Relaxed surfaces of Au2Te2SbAs (P21/c)

Miller indices refer to the conventional cell with roughly a = 11.8 Å, b = 4.5 Å, c = 12.2 Å, beta = 105.2°. A slab's termination, or an adsorbate's site, needn't be the most stable one. Unless it was free, the lattice is the bulk crystal's, which may come from another functional.

A (110) slab (12 As, 24 Au, 12 Sb and 24 Te atoms), relaxed in r2SCAN+rVV10:
72
Lattice="12.2127 0 0 3.1064 12.2483 0 0 0 25.5171" pbc="T T F"
Te 9.074 4.399 6.93
Te 10.677 10.446 7.032
Sb 7.066 7.792 7.526
Au 13.127 9.491 7.534
Sb 1.632 2.182 7.644
Au 11.389 3.307 7.642
As 5.65 1.68 7.847
As 3.209 8.481 7.779
Au 9.467 6.836 8.159
Au 7.909 0.645 8.323
Te 4.551 10.668 8.306
Te 2.968 4.534 8.372
Te 12.012 6.092 8.834
Au 7.155 10.136 8.758
Au 5.55 3.967 8.888
Te 13.598 12.211 8.889
As 9.491 9.202 9.038
Sb 8.045 3.14 9.274
Te 4.452 0.403 9.842
As 11.736 2.091 9.83
Te 5.954 6.528 9.806
Sb 13.16 8.412 10.001
Au 1.834 1.101 10.087
Au 3.41 7.44 10.064
Au 11.822 4.876 11.297
Sb 2.069 3.817 11.448
Te 9.262 5.829 11.355
Te 10.805 11.863 11.401
Au 13.407 11.016 11.456
Sb 7.142 9.306 11.859
As 3.497 10.025 11.875
As 5.717 3.222 12.088
Au 7.992 2.198 12.431
Au 9.563 8.359 12.395
Te 3.213 6.208 12.475
Te 1.615 0.011 12.605
Te 10.598 1.639 12.912
Te 12.106 7.69 13.042
Au 5.756 5.54 13.123
Au 7.327 11.701 13.086
As 9.603 10.676 13.429
As 11.822 3.873 13.642
Sb 8.178 4.592 13.658
Te 4.514 2.035 14.116
Au 1.912 2.882 14.062
Sb 13.251 10.081 14.07
Te 6.057 8.07 14.162
Au 3.498 9.022 14.22
Au 10.379 0.549 15.43
Sb 2.16 5.487 15.516
Au 11.909 6.458 15.453
Te 7.76 1.247 15.675
Te 9.365 7.37 15.711
As 3.583 11.807 15.687
Sb 7.274 10.758 16.243
As 5.828 4.696 16.479
Te 1.721 1.687 16.629
Au 9.769 9.931 16.629
Te 3.307 7.806 16.683
Au 8.164 3.763 16.759
Te 12.351 9.364 17.145
Au 4.304 1.005 17.195
Te 10.768 3.231 17.211
Au 5.852 7.063 17.358
As 12.11 5.417 17.738
As 9.669 12.218 17.67
Au 3.93 10.591 17.876
Sb 13.687 11.716 17.873
Au 2.192 4.407 17.983
Sb 8.253 6.107 17.991
Te 4.642 3.452 18.486
Te 6.246 9.499 18.587

A (010) slab (12 As, 24 Au, 12 Sb and 24 Te atoms), relaxed in r2SCAN+rVV10:
72
Lattice="11.8094 0 0 -3.2125 11.7826 0 0 0 27.731" pbc="T T F"
Sb 8.395 0.913 7.313
As 7.808 5.006 7.548
Te 4.149 7.47 7.514
Te 8.705 10.142 7.537
Au 8.211 7.494 7.728
Au 4.856 10.038 7.766
Te 6.164 1.657 8.871
Te 9.965 4.254 8.874
Au 10.177 1.591 9.159
As 6.774 10.87 9.172
Au 6.096 4.323 9.255
Sb 1.864 4.748 9.349
Sb 6.194 6.958 9.433
As 2.387 0.978 9.639
Au 2.335 7.353 9.562
Au -1.326 10.298 9.658
Te -1.431 7.593 9.897
Te 2.546 10.051 9.859
Te 4.064 4.142 11.042
Te 0.292 1.71 11.086
Au 0.242 4.412 11.444
As 0.647 6.915 11.378
Sb 8.146 1.162 11.492
Au 3.992 1.474 11.509
Au 4.538 10.312 11.729
Sb 0.425 10.625 11.651
As 7.957 4.85 11.799
Au 8.39 7.355 11.816
Te 4.354 7.622 12.169
Te 8.42 10.065 12.158
Te 6.039 1.727 13.303
Te 10.016 4.159 13.325
As 6.273 10.753 13.528
Au 9.952 1.454 13.583
Au 6.233 4.406 13.642
Sb 6.606 7.03 13.795
Sb 1.991 4.752 13.936
Au 2.364 7.377 14.089
Au -1.355 10.328 14.148
As 2.324 1.029 14.203
Te -1.419 7.624 14.405
Te 2.558 10.056 14.428
Te 0.176 1.717 15.573
Te 4.242 4.16 15.562
Au 0.207 4.428 15.915
As 0.64 6.932 15.932
Au 4.059 1.471 16.002
Sb 8.172 1.158 16.08
Au 4.605 10.309 16.222
Sb 0.451 10.62 16.239
Au 8.355 7.371 16.287
As 7.95 4.868 16.353
Te 8.305 10.073 16.645
Te 4.533 7.641 16.689
Te 10.028 4.189 17.834
Te 6.051 1.732 17.872
Au 9.923 1.484 18.073
As 6.21 10.804 18.092
Au 6.262 4.429 18.169
Sb 2.402 4.825 18.298
Sb 6.732 7.034 18.382
Au 2.501 7.46 18.476
As 1.823 0.913 18.558
Au -1.58 10.192 18.572
Te -1.368 7.529 18.857
Te 2.433 10.125 18.86
Au 3.741 1.745 19.965
Au 0.386 4.288 20.003
Te -0.108 1.641 20.194
Te 4.448 4.313 20.217
As 0.789 6.777 20.183
Sb 0.202 10.87 20.418
